Relaxed structures from a DFT study of interstitial Li at the I2 stacking fault on (0001) in ZnO (P63mc)

They can include metastable forms and reference structures, such as a clean host or a free molecule. Learned potentials proposed many of the starting structures, and made any amorphous part.

A guest at one site (LiO120Zn120, charge +1), relaxed in r2SCAN:
241
Lattice="9.7068 -5.6042 0 0 11.2085 0 -1.6178 -0.934 26.0828" pbc="T T T"
Zn 4.856 -2.801 0.004
Zn 8.088 -2.798 0.001
Zn 0.002 0.001 0.005
Zn 3.24 0.001 0.006
Zn 6.474 0.003 0.004
Zn 1.621 2.805 0.006
Zn 4.86 2.806 0.001
Zn 8.093 2.803 0.004
Zn 0.002 5.606 0.004
Zn 3.24 5.606 0.004
Zn 6.474 5.607 0.004
Zn 1.621 8.404 0.001
O 4.856 -2.801 1.975
O 8.09 -2.8 1.973
O 0.002 0.001 1.976
O 3.239 0.001 1.977
O 6.474 0.002 1.975
O 1.621 2.804 1.977
O 4.857 2.804 1.973
O 8.092 2.803 1.975
O 0.002 5.606 1.975
O 3.239 5.606 1.975
O 6.473 5.606 1.975
O 1.62 8.406 1.973
Zn 6.474 -3.734 2.607
Zn 1.62 -0.934 2.604
Zn 4.857 -0.933 2.607
Zn 8.092 -0.932 2.607
Zn 0.002 1.87 2.604
Zn 3.239 1.87 2.606
Zn 6.474 1.87 2.607
Zn 1.62 4.673 2.607
Zn 4.856 4.671 2.607
Zn 8.091 4.671 2.606
Zn 0.003 7.473 2.607
Zn 3.238 7.474 2.607
O 6.474 -3.734 4.582
O 1.62 -0.933 4.58
O 4.857 -0.933 4.582
O 8.092 -0.932 4.582
O 0.003 1.87 4.58
O 3.239 1.87 4.582
O 6.474 1.87 4.582
O 1.621 4.673 4.582
O 4.856 4.672 4.582
O 8.092 4.672 4.581
O 0.003 7.474 4.582
O 3.239 7.474 4.582
Zn 4.856 -2.8 5.208
Zn 8.093 -2.8 5.205
Zn 0.003 0.002 5.205
Zn 3.238 0.001 5.204
Zn 6.474 0.002 5.207
Zn 1.62 2.804 5.204
Zn 4.856 2.804 5.208
Zn 8.091 2.804 5.205
Zn 0.003 5.606 5.208
Zn 3.239 5.606 5.207
Zn 6.474 5.605 5.205
Zn 1.621 8.409 5.205
O 4.856 -2.8 7.189
O 8.094 -2.8 7.185
O 0.003 0.002 7.185
O 3.238 0 7.184
O 6.474 0.002 7.187
O 1.619 2.804 7.184
O 4.857 2.804 7.188
O 8.091 2.805 7.185
O 0.003 5.606 7.189
O 3.239 5.606 7.187
O 6.475 5.605 7.185
O 1.622 8.409 7.185
Zn 6.477 -3.735 7.799
Zn 1.62 -0.932 7.805
Zn 4.856 -0.931 7.805
Zn 8.091 -0.933 7.806
Zn 0.003 1.869 7.805
Zn 3.236 1.869 7.799
Zn 6.476 1.87 7.806
Zn 1.622 4.671 7.805
Zn 4.857 4.673 7.806
Zn 8.093 4.673 7.805
Zn 0.003 7.477 7.799
Zn 3.237 7.474 7.806
O 6.48 -3.737 9.783
O 1.62 -0.931 9.789
O 4.856 -0.93 9.79
O 8.091 -0.934 9.79
O 0.004 1.869 9.789
O 3.234 1.867 9.782
O 6.477 1.871 9.79
O 1.623 4.67 9.79
O 4.859 4.675 9.79
O 8.094 4.673 9.789
O 0.004 7.481 9.783
O 3.237 7.475 9.79
Zn 4.862 -2.803 10.389
Zn 8.093 -2.803 10.404
Zn 0.004 0.002 10.406
Zn 3.236 0.004 10.404
Zn 6.475 0.002 10.406
Zn 1.621 2.801 10.404
Zn 4.851 2.801 10.389
Zn 8.095 2.806 10.404
Zn 0.004 5.613 10.389
Zn 3.239 5.606 10.406
Zn 6.478 5.608 10.404
Zn 1.619 8.411 10.404
O 4.878 -2.812 12.38
O 8.1 -2.806 12.401
O 0.004 0.003 12.401
O 3.23 0 12.401
O 6.475 0.003 12.4
O 1.614 2.798 12.401
O 4.836 2.792 12.38
O 8.095 2.814 12.401
O 0.004 5.631 12.38
O 3.239 5.607 12.4
O 6.484 5.604 12.401
O 1.619 8.418 12.401
Zn 8.097 -4.67 13.02
Zn 3.265 -1.88 12.968
Zn 6.483 -1.867 13.011
Zn 1.617 0.934 13.019
Zn 4.852 0.931 13.011
Zn 8.09 0.944 13.011
Zn 3.232 3.737 13.011
Zn 6.45 3.724 12.968
Zn 0.004 3.768 12.968
Zn 1.624 6.548 13.011
Zn 4.862 6.535 13.011
Zn 0.004 9.348 13.02
O 8.133 -4.691 15.04
O 3.315 -1.909 14.967
O 6.5 -1.878 15.002
O 1.581 0.913 15.04
O 4.834 0.921 15.002
O 8.091 0.965 15.002
O 3.214 3.726 15.002
O 6.4 3.695 14.967
O 0.004 3.826 14.967
O 4.881 6.525 15.002
O 1.624 6.569 15.002
O 0.004 9.39 15.04
Zn 1.743 -1.001 15.525
Zn 0.004 2.01 15.525
Zn 7.972 4.603 15.526
Zn 6.491 -3.742 15.63
Zn 4.896 -0.939 15.632
Zn 8.08 -0.894 15.632
Zn 6.449 1.841 15.632
Zn 3.224 1.862 15.63
Zn 1.635 4.71 15.632
Zn 4.818 4.665 15.632
Zn 3.266 7.445 15.632
Zn 0.004 7.493 15.63
Li 0.004 0.003 16.85
O 6.443 -3.715 17.607
O 8.094 -0.963 17.607
O 1.542 -0.885 17.563
O 4.829 -0.916 17.607
O 0.004 1.778 17.563
O 3.272 1.889 17.607
O 6.502 1.888 17.607
O 1.621 4.641 17.607
O 4.885 4.688 17.607
O 8.173 4.719 17.563
O 0.004 7.438 17.607
O 3.213 7.492 17.607
Zn 3.197 -1.841 18.228
Zn 0.004 3.69 18.228
Zn 6.518 3.763 18.228
Zn 7.997 -4.612 18.329
Zn 6.447 -1.847 18.252
Zn 8.091 0.903 18.252
Zn 1.718 0.992 18.329
Zn 4.887 0.952 18.252
Zn 3.268 3.757 18.252
Zn 1.623 6.507 18.252
Zn 4.827 6.556 18.252
Zn 0.004 9.232 18.329
O 3.223 -1.856 20.196
O 6.467 -1.864 20.218
O 4.862 0.943 20.218
O 8.096 0.929 20.218
O 0.004 3.72 20.196
O 3.247 3.74 20.218
O 6.492 3.748 20.196
O 1.619 6.534 20.218
O 4.852 6.547 20.218
O 8.085 -4.663 20.257
O 1.63 0.941 20.257
O 0.004 9.333 20.257
Zn 6.452 -3.72 20.889
Zn 1.625 -0.934 20.893
Zn 4.847 -0.928 20.857
Zn 8.095 -0.942 20.857
Zn 0.004 1.875 20.893
Zn 3.262 1.884 20.889
Zn 6.483 1.878 20.858
Zn 1.619 4.662 20.857
Zn 4.868 4.676 20.858
Zn 8.089 4.671 20.893
Zn 0.004 7.448 20.889
Zn 3.231 7.482 20.857
O 6.471 -3.732 22.847
O 1.621 -0.932 22.85
O 4.853 -0.932 22.825
O 8.094 -0.935 22.825
O 0.003 1.87 22.85
O 3.242 1.872 22.847
O 6.476 1.873 22.825
O 1.62 4.669 22.825
O 4.86 4.672 22.825
O 8.092 4.672 22.85
O 0.003 7.471 22.847
O 3.237 7.477 22.825
Zn 8.089 -4.666 23.489
Zn 3.243 -1.868 23.483
Zn 6.473 -1.859 23.477
Zn 1.624 0.938 23.489
Zn 4.863 0.934 23.477
Zn 8.087 0.931 23.477
Zn 0.003 3.743 23.483
Zn 3.24 3.745 23.477
Zn 6.47 3.736 23.483
Zn 1.626 6.536 23.477
Zn 4.85 6.538 23.477
Zn 0.003 9.339 23.489
O 3.24 -1.867 25.449
O 6.473 -1.864 25.445
O 4.858 0.935 25.445
O 8.09 0.934 25.445
O 0.003 3.739 25.449
O 3.239 3.74 25.445
O 6.473 3.737 25.449
O 1.622 6.538 25.445
O 4.854 6.54 25.445
O 8.091 -4.668 25.455
O 1.622 0.936 25.455
O 0.003 9.341 25.455

A guest at one site (LiO120Zn120, charge +1), relaxed in r2SCAN:
241
Lattice="9.7068 -5.6042 0 0 11.2085 0 -1.6178 -0.934 26.0828" pbc="T T T"
Zn 0.002 0.001 0
Zn 3.234 0.001 0
Zn 1.618 2.8 0
O 4.852 -2.796 1.967
O 8.092 -2.804 1.979
O 0.004 0.002 1.987
O 3.232 0.002 1.987
O 6.466 -0.001 1.967
O 1.618 2.798 1.987
O 4.85 2.8 1.979
O 8.091 2.808 1.967
O 0.004 5.6 1.967
O 3.232 5.6 1.967
O 6.477 5.603 1.967
O 1.618 8.41 1.979
Zn 6.466 -3.737 2.574
Zn 1.618 -0.934 2.604
Zn 4.852 -0.933 2.593
Zn 8.087 -0.928 2.574
Zn 0 1.868 2.604
Zn 3.236 1.868 2.604
Zn 6.477 1.867 2.574
Zn 1.618 4.669 2.593
Zn 4.855 4.676 2.574
Zn 8.091 4.671 2.593
Zn -0.004 7.468 2.574
Zn 3.24 7.468 2.574
O 6.456 -3.736 4.559
O 1.618 -0.942 4.602
O 4.845 -0.929 4.584
O 8.082 -0.921 4.559
O -0.006 1.872 4.602
O 3.243 1.872 4.603
O 6.487 1.868 4.559
O 1.618 4.66 4.584
O 4.862 4.684 4.559
O 8.098 4.675 4.584
O -0.007 7.459 4.559
O 3.244 7.459 4.559
Zn 8.06 -2.785 5.144
Zn 4.883 2.819 5.144
Zn 1.618 8.372 5.144
Zn 4.846 -2.802 5.185
Zn 0.001 0.001 5.205
Zn 3.235 0.001 5.205
Zn 6.467 0.007 5.185
Zn 1.618 2.801 5.205
Zn 8.098 2.803 5.185
Zn -0.003 5.597 5.185
Zn 3.24 5.597 5.185
Zn 6.476 5.611 5.185
O 8.011 -2.757 7.137
O 4.932 2.848 7.137
O 1.618 8.316 7.137
O 4.827 -2.79 7.171
O 0.04 0.023 7.217
O 3.196 0.023 7.217
O 6.448 0.018 7.171
O 1.618 2.756 7.217
O 8.117 2.814 7.171
O -0.003 5.575 7.171
O 3.24 5.575 7.171
O 6.495 5.622 7.171
Zn 1.618 -1.076 7.694
Zn -0.123 1.939 7.694
Zn 3.359 1.94 7.694
Zn 6.432 -3.727 7.803
Zn 4.841 -0.926 7.8
Zn 8.062 -0.903 7.803
Zn 6.512 1.877 7.803
Zn 1.618 4.655 7.8
Zn 4.881 4.701 7.803
Zn 8.103 4.678 7.8
Zn -0.012 7.434 7.803
Zn 3.248 7.434 7.803
Li 1.619 0.935 9.013
O 1.618 -0.842 9.732
O 0.08 1.823 9.732
O 3.157 1.823 9.732
O 6.5 -3.75 9.778
O 4.889 -0.954 9.778
O 8.116 -0.95 9.778
O 6.444 1.854 9.778
O 1.618 4.712 9.778
O 4.828 4.654 9.778
O 8.054 4.65 9.778
O 0.002 7.504 9.778
O 3.235 7.504 9.778
Zn 4.881 -2.822 10.425
Zn 8.133 -2.826 10.401
Zn 6.503 -0.013 10.425
Zn 4.811 2.778 10.401
Zn 8.062 2.782 10.425
Zn -0.004 5.639 10.425
Zn 3.241 5.639 10.425
Zn 6.44 5.591 10.425
Zn 1.618 8.456 10.401
Zn -0.096 -0.055 10.495
Zn 3.333 -0.055 10.495
Zn 1.618 2.914 10.495
O 4.86 -2.804 12.396
O 8.106 -2.811 12.374
O -0.005 -0.003 12.427
O 3.242 -0.003 12.427
O 6.477 -0.004 12.396
O 1.618 2.809 12.427
O 4.838 2.793 12.374
O 8.083 2.8 12.396
O 0.002 5.611 12.396
O 3.235 5.611 12.396
O 6.466 5.6 12.396
O 1.618 8.425 12.374
Zn 6.485 -1.875 13.035
Zn 6.458 3.729 13.035
Zn 1.618 6.554 13.035
Zn 8.071 -4.666 13.059
Zn 3.242 -1.885 13.06
Zn 1.618 0.934 13.059
Zn 4.872 0.938 13.06
Zn 8.089 0.934 13.053
Zn -0.012 3.75 13.06
Zn 3.248 3.75 13.06
Zn 4.854 6.539 13.053
Zn -0.005 9.323 13.059
O 8.086 -4.668 15.023
O 3.236 -1.871 15.024
O 6.474 -1.869 15.008
O 1.618 0.934 15.024
O 4.856 0.936 15.024
O 8.089 0.934 15.021
O -0.002 3.738 15.024
O 3.238 3.738 15.024
O 6.468 3.735 15.008
O 1.618 6.542 15.008
O 4.854 6.538 15.021
O 0 9.338 15.024
Zn 6.468 -3.733 15.667
Zn 1.618 -0.935 15.666
Zn 4.858 -0.936 15.661
Zn 8.085 -0.933 15.667
Zn -0.001 1.869 15.666
Zn 3.237 1.869 15.666
Zn 6.474 1.872 15.667
Zn 1.618 4.675 15.661
Zn 4.858 4.671 15.667
Zn 8.085 4.668 15.66
Zn 0.002 7.468 15.667
Zn 3.234 7.468 15.667
O 6.471 -3.735 17.633
O 1.618 -0.934 17.633
O 4.855 -0.934 17.629
O 8.088 -0.934 17.634
O 0 1.869 17.633
O 3.236 1.869 17.633
O 6.472 1.869 17.634
O 1.618 4.672 17.629
O 4.855 4.671 17.634
O 8.088 4.67 17.628
O 0.001 7.471 17.633
O 3.235 7.471 17.634
Zn 8.089 -4.671 18.268
Zn 3.237 -1.868 18.269
Zn 6.471 -1.868 18.273
Zn 1.618 0.934 18.27
Zn 4.854 0.933 18.269
Zn 8.089 0.934 18.272
Zn 0.001 3.737 18.269
Zn 3.235 3.737 18.269
Zn 6.472 3.737 18.273
Zn 1.618 6.538 18.273
Zn 4.854 6.539 18.272
Zn -0.001 9.341 18.268
O 8.089 -4.67 20.24
O 3.236 -1.868 20.241
O 6.471 -1.868 20.244
O 1.618 0.934 20.241
O 4.854 0.934 20.241
O 8.089 0.934 20.243
O 0 3.736 20.241
O 3.236 3.737 20.241
O 6.472 3.737 20.244
O 1.618 6.538 20.244
O 4.854 6.539 20.243
O 0 9.341 20.24
Zn 6.473 -3.737 20.874
Zn 1.617 -0.934 20.872
Zn 4.853 -0.934 20.874
Zn 8.09 -0.934 20.874
Zn 0 1.868 20.872
Zn 3.235 1.868 20.872
Zn 6.471 1.868 20.874
Zn 1.618 4.67 20.874
Zn 4.853 4.67 20.874
Zn 8.091 4.671 20.874
Zn 0 7.474 20.874
Zn 3.236 7.473 20.874
O 1.616 -0.933 22.848
O 0 1.866 22.848
O 3.234 1.867 22.849
O 8.091 4.671 22.85
O 6.473 -3.737 22.85
O 4.853 -0.934 22.85
O 8.089 -0.934 22.85
O 6.471 1.868 22.85
O 1.618 4.67 22.85
O 4.854 4.67 22.85
O 0 7.475 22.85
O 3.236 7.473 22.85
Zn 8.09 -4.67 23.479
Zn 3.233 -1.866 23.473
Zn 6.471 -1.869 23.473
Zn 1.617 0.934 23.477
Zn 4.853 0.935 23.473
Zn 8.09 0.935 23.473
Zn 0 3.733 23.473
Zn 3.236 3.735 23.473
Zn 6.474 3.738 23.473
Zn 1.617 6.539 23.473
Zn 4.854 6.539 23.473
Zn 0 9.342 23.479
O 8.091 -4.671 25.459
O 3.231 -1.865 25.453
O 6.47 -1.87 25.454
O 1.616 0.933 25.458
O 4.853 0.936 25.454
O 8.091 0.934 25.454
O 0 3.73 25.453
O 3.237 3.735 25.454
O 6.476 3.739 25.453
O 1.616 6.538 25.454
O 4.854 6.54 25.454
O 0 9.342 25.459
Zn 3.235 -3.733 26.066
Zn 6.473 -3.737 26.076
Zn 4.851 -0.934 26.066
Zn 3.234 1.867 26.076
Zn 6.472 1.871 26.066
Zn -1.616 4.668 26.066
Zn 1.616 4.668 26.066
Zn 4.856 4.67 26.066
Zn 0 7.474 26.076

A guest at one site (LiO120Zn120, charge +1), relaxed in r2SCAN:
241
Lattice="9.7068 -5.6042 0 0 11.2085 0 -1.6178 -0.934 26.0828" pbc="T T T"
Zn 0.002 0.001 -0.001
Zn 3.237 0.002 0.001
Zn 6.471 0.002 -0.001
Zn 1.621 2.802 0.001
Zn 4.853 2.802 0
Zn 3.237 5.603 -0.001
O 4.855 -2.798 1.975
O 8.093 -2.804 1.975
O 0.003 0.002 1.979
O 3.237 0.004 1.981
O 6.47 0.002 1.979
O 1.622 2.801 1.981
O 4.852 2.801 1.98
O 8.087 2.8 1.975
O 0.004 5.603 1.975
O 3.237 5.602 1.979
O 6.469 5.603 1.975
O 1.619 8.41 1.975
Zn 6.472 -3.736 2.587
Zn 1.621 -0.932 2.6
Zn 4.852 -0.932 2.599
Zn 8.091 -0.934 2.586
Zn 0.004 1.87 2.599
Zn 3.237 1.869 2.609
Zn 6.47 1.87 2.599
Zn 1.619 4.668 2.599
Zn 4.854 4.668 2.599
Zn 8.09 4.67 2.586
Zn 0.001 7.473 2.587
Zn 3.237 7.473 2.586
O 6.473 -3.736 4.57
O 1.625 -0.931 4.585
O 4.849 -0.931 4.585
O 8.091 -0.934 4.569
O 0.006 1.872 4.585
O 3.237 1.869 4.595
O 6.468 1.872 4.585
O 1.618 4.665 4.585
O 4.855 4.665 4.585
O 8.09 4.671 4.569
O 0.001 7.473 4.57
O 3.237 7.473 4.569
Zn 4.855 -2.805 5.183
Zn 8.087 -2.8 5.183
Zn -0.002 -0.001 5.181
Zn 3.237 0.003 5.212
Zn 6.476 -0.001 5.181
Zn 1.621 2.801 5.212
Zn 4.853 2.801 5.212
Zn 8.094 2.805 5.183
Zn -0.002 5.606 5.183
Zn 3.237 5.608 5.181
Zn 6.476 5.606 5.183
Zn 1.619 8.403 5.183
O 4.855 -2.808 7.169
O 8.085 -2.8 7.169
O -0.007 -0.005 7.168
O 3.237 0.006 7.211
O 6.48 -0.005 7.168
O 1.624 2.8 7.211
O 4.85 2.8 7.211
O 8.095 2.805 7.169
O -0.004 5.608 7.169
O 3.237 5.614 7.168
O 6.477 5.608 7.169
O 1.618 8.401 7.169
Zn 6.472 -3.736 7.789
Zn 1.602 -0.944 7.768
Zn 4.871 -0.944 7.768
Zn 8.096 -0.937 7.79
Zn -0.016 1.859 7.768
Zn 3.237 1.868 7.831
Zn 6.489 1.859 7.768
Zn 1.618 4.69 7.768
Zn 4.855 4.69 7.768
Zn 8.084 4.667 7.79
Zn 0.001 7.472 7.789
Zn 3.237 7.479 7.79
O 6.472 -3.736 9.775
O 1.589 -0.95 9.761
O 4.884 -0.95 9.761
O 8.103 -0.941 9.776
O -0.028 1.85 9.761
O 6.501 1.85 9.761
O 1.62 4.704 9.761
O 4.853 4.704 9.761
O 8.077 4.663 9.776
O 0.001 7.472 9.775
O 3.237 7.487 9.776
O 3.237 1.868 9.865
Zn 3.237 -0.116 10.308
Zn 1.518 2.86 10.308
Zn 4.955 2.86 10.308
Zn 4.861 -2.815 10.408
Zn 8.075 -2.801 10.408
Zn -0.016 -0.01 10.401
Zn 6.49 -0.01 10.401
Zn 8.105 2.803 10.408
Zn -0.007 5.617 10.408
Zn 3.237 5.624 10.401
Zn 6.48 5.617 10.408
Zn 1.612 8.393 10.408
Li 3.237 1.868 11.734
O 4.854 -2.765 12.39
O 8.122 -2.821 12.39
O -0.042 -0.025 12.384
O 6.515 -0.025 12.384
O 3.237 0.092 12.358
O 1.698 2.756 12.358
O 4.775 2.756 12.358
O 8.057 2.783 12.39
O 0.033 5.586 12.39
O 6.44 5.585 12.39
O 3.237 5.653 12.384
O 1.619 8.444 12.39
Zn 8.051 -4.687 13.037
Zn 6.506 -1.893 13.037
Zn 3.237 -1.818 13.017
Zn 8.128 0.917 13.037
Zn 0.044 3.711 13.017
Zn 6.429 3.711 13.017
Zn 1.614 6.58 13.037
Zn 4.859 6.58 13.037
Zn -0.033 9.315 13.037
Zn 1.504 0.868 13.118
Zn 4.969 0.868 13.118
Zn 3.237 3.868 13.118
O 8.085 -4.675 15.009
O 6.479 -1.87 15.009
O 3.237 -1.85 14.991
O 1.611 0.929 15.046
O 4.862 0.929 15.046
O 8.095 0.929 15.009
O 0.017 3.727 14.991
O 3.236 3.745 15.046
O 6.456 3.727 14.991
O 1.62 6.545 15.009
O 4.852 6.545 15.009
O -0.006 9.338 15.009
Zn 8.102 -0.941 15.649
Zn 8.077 4.663 15.649
Zn 3.237 7.487 15.649
Zn 6.472 -3.736 15.663
Zn 1.613 -0.954 15.675
Zn 4.86 -0.954 15.675
Zn -0.02 1.873 15.675
Zn 3.236 1.868 15.67
Zn 6.493 1.873 15.675
Zn 1.604 4.686 15.675
Zn 4.869 4.686 15.675
Zn 0.001 7.472 15.663
O 6.472 -3.736 17.627
O 1.617 -0.938 17.634
O 4.856 -0.937 17.634
O 8.094 -0.936 17.617
O -0.003 1.869 17.634
O 3.237 1.868 17.632
O 6.476 1.869 17.634
O 1.616 4.673 17.634
O 4.857 4.673 17.634
O 8.085 4.668 17.617
O 0.001 7.472 17.627
O 3.236 7.477 17.617
Zn 8.086 -4.676 18.271
Zn 3.236 -1.869 18.278
Zn 6.479 -1.868 18.272
Zn 1.617 0.933 18.271
Zn 4.856 0.933 18.272
Zn 8.094 0.928 18.272
Zn 0 3.737 18.278
Zn 3.236 3.738 18.272
Zn 6.473 3.737 18.279
Zn 1.622 6.545 18.272
Zn 4.851 6.545 18.272
Zn -0.006 9.34 18.271
O 8.089 -4.671 20.238
O 3.237 -1.868 20.243
O 6.474 -1.868 20.239
O 1.619 0.934 20.239
O 4.855 0.934 20.239
O 8.091 0.933 20.239
O 0.001 3.737 20.243
O 3.237 3.737 20.239
O 6.473 3.737 20.243
O 1.62 6.54 20.239
O 4.854 6.54 20.239
O -0.001 9.341 20.238
Zn 6.473 -3.736 20.877
Zn 1.617 -0.933 20.877
Zn 4.856 -0.934 20.877
Zn 8.09 -0.934 20.882
Zn 0.001 1.867 20.877
Zn 3.237 1.868 20.876
Zn 6.473 1.867 20.878
Zn 1.62 4.672 20.877
Zn 4.854 4.672 20.878
Zn 8.09 4.671 20.881
Zn 0.001 7.473 20.877
Zn 3.237 7.473 20.881
O 6.473 -3.736 22.849
O 1.618 -0.933 22.848
O 4.855 -0.934 22.848
O 0.001 1.868 22.848
O 3.236 1.868 22.847
O 6.472 1.868 22.849
O 1.619 4.671 22.848
O 4.854 4.671 22.849
O 0.001 7.473 22.849
O 8.09 -0.934 22.852
O 8.09 4.671 22.851
O 3.236 7.473 22.852
Zn 8.091 -4.669 23.481
Zn 3.236 -1.866 23.48
Zn 6.472 -1.868 23.481
Zn 1.619 0.934 23.48
Zn 4.854 0.935 23.48
Zn 8.09 0.935 23.48
Zn 0.002 3.735 23.48
Zn 3.236 3.736 23.48
Zn 6.472 3.736 23.481
Zn 1.618 6.538 23.481
Zn 4.855 6.539 23.48
Zn 0.002 9.341 23.481
O 8.092 -4.669 25.456
O 3.236 -1.866 25.455
O 6.471 -1.867 25.457
O 1.619 0.935 25.455
O 4.853 0.935 25.455
O 8.09 0.935 25.456
O 0.002 3.735 25.455
O 3.236 3.735 25.455
O 6.473 3.737 25.456
O 1.619 6.538 25.457
O 4.855 6.539 25.456
O 0.002 9.342 25.456
Zn 3.237 -3.734 26.078
Zn 6.474 -3.736 26.079
Zn 6.471 1.868 26.078
Zn -1.615 4.67 26.078
Zn 4.853 4.67 26.078
Zn 0.001 7.474 26.079
